Relaxed point defects in PbTiO3 (Pm-3m)

Each is one defect in a periodic cell, named by the atoms that it adds and removes. Nearby atoms may have rearranged, and its site needn't be the most stable one. Unless it was free, the lattice is the bulk crystal's, which may come from another functional.

One Pb vacancy (O48Pb15Ti16), relaxed in r2SCAN:
79
Lattice="-7.8703 -7.8703 0 0 7.8703 7.8703 -7.8703 0 -7.8703" pbc="T T T"
Pb -11.796 -3.926 -7.756
O -6.475 0.342 -6.08
O -7.528 1.395 -6.08
Ti -13.616 -5.746 -5.77
Ti -9.861 -1.991 -5.828
O -5.866 -1.765 -4.057
O -9.635 2.005 -4.057
O -9.831 -1.961 -3.981
O -13.679 -5.809 -3.943
Pb -3.97 -0.153 -3.769
Pb -7.929 -0.059 -3.836
Pb -8.023 3.9 -3.769
Pb -7.956 -4.033 -3.747
Pb -11.903 -0.085 -3.747
Pb -11.821 -3.951 -3.634
O -7.833 -1.927 -2.058
O -9.797 0.037 -2.058
O -11.717 -5.795 -1.977
O -9.771 -3.89 -2.015
O -13.665 -3.847 -1.977
O -11.76 -1.9 -2.015
O -5.823 0.06 -2.016
O -7.81 2.047 -2.016
Ti -9.869 -1.998 -1.901
Ti -5.951 -2.009 -1.929
Ti -9.879 1.919 -1.929
Ti -5.949 1.921 -1.889
Ti -9.831 -6.001 -1.804
Ti -13.871 -1.961 -1.804
O -5.843 -1.955 -0.098
O -9.773 -1.902 -0.053
O -9.825 2.028 -0.098
O -9.757 -5.813 0.023
O -13.683 -1.887 0.023
O -5.802 2.068 -0.032
Pb -7.974 -3.958 0.108
Pb -4.038 -0.17 0.125
Pb -11.828 -0.103 0.108
Pb -8.041 3.833 0.125
Pb -4.065 3.805 0.057
Pb -7.967 -0.097 0.163
O -5.84 0.028 1.85
O -7.843 2.03 1.85
O -9.645 -3.91 1.911
O -6 -3.905 1.9
O -3.959 -2.003 1.86
O -7.823 -1.866 1.85
O -11.781 -1.774 1.911
O -9.736 0.047 1.85
O -2.083 -0.035 1.947
O -11.776 1.87 1.9
O -3.899 2.032 1.936
O -9.873 3.911 1.86
O -5.838 3.971 1.936
O -7.905 5.788 1.947
Ti -9.894 -2.024 2.041
Ti -2.109 1.805 1.981
Ti -5.974 1.896 2.047
Ti -6.065 5.762 1.981
Ti -5.949 -1.973 2.084
Ti -9.843 1.922 2.084
O -9.758 -1.888 3.867
O -5.871 -1.896 3.899
O -9.766 1.999 3.899
O -5.892 1.978 3.855
Pb -4.017 3.853 4.1
Pb -7.95 -0.08 4.151
O -3.88 2.021 5.705
O -5.849 3.99 5.705
O -7.848 -1.946 5.83
O -9.816 0.022 5.83
O -5.827 0.032 5.84
O -7.838 2.043 5.84
O -1.919 3.975 5.773
O -3.895 5.952 5.773
Ti -5.957 1.913 6.034
Ti -1.973 5.897 6.035
O -5.732 2.138 7.782
O -2.023 5.848 7.825
